Crystal record: HfTeF2 (P4/mmm)

The formula and the starting structure were drawn at random, so another structure may well be more stable.

How was it computed?
The geometry is from PBEsol (VASP, 520 eV cutoff) under symmetry constraints. Single-point runs followed with the hybrid B3LYP (VASP). Values from the machine-learned potential PET-MAD-S 1.6 follow a separate relaxation.

Computing times, on virtual CPUs of a shared server
Method | k-points | One run
PBEsol (VASP) | 7×7×5 | not given
MS2 (GPAW) | 7×7×5 | 68 s on 2 CPUs
TPSS (VASP) | 7×7×5 | not given
B3LYP (VASP) | 4×4×3 | not given
PET-MAD-S 1.6 | n/a | under 1 s on 1 CPU
One run is the wall time to compute the 4-atom cell from scratch, at fixed geometry with those k-points, plus any analysis of its bands, orbitals and charges, which differs between methods.

Spin-orbit coupling is left out of the properties listed below, though the crystal holds Te.

Where are the atoms?
The crystal is tetragonal (P4/mmm). Its primitive cell in JSON:
{"lattice_angstrom": [[-4.1041, 0.0, 0.0], [0.0, -4.1041, 0.0], [0.0, 0.0, 5.4722]], "species": ["F", "F", "Te", "Hf"], "fractional": [[0.5, 0.0, 0.5], [0.0, 0.5, 0.5], [0.5, 0.5, 0.0], [0.5, 0.5, 0.5]]}

What does the calculation predict?
Band gap (eV): PBEsol gives 0.05, B3LYP gives 0.88
Formation energy (eV/atom): PBEsol gives −2.467, PET-MAD-S 1.6 gives −2.665
Volume per atom (Å³): PBEsol gives 23.04, PET-MAD-S 1.6 gives 23.97
Bulk modulus (GPa): PBEsol gives 89, PET-MAD-S 1.6 gives 81
Shear modulus (GPa): PBEsol gives 41, PET-MAD-S 1.6 gives 39

G0W0@PBE in the program ABINIT has no result, as it failed a test of convergence. G0W0@PBE in the program VASP has no result, as it needs a gap in the underlying bands, and they have none.

What is known of its stability?
At 0 K, PBEsol finds it unstable, with imaginary vibration at the zone centre (down to 108i cm⁻¹).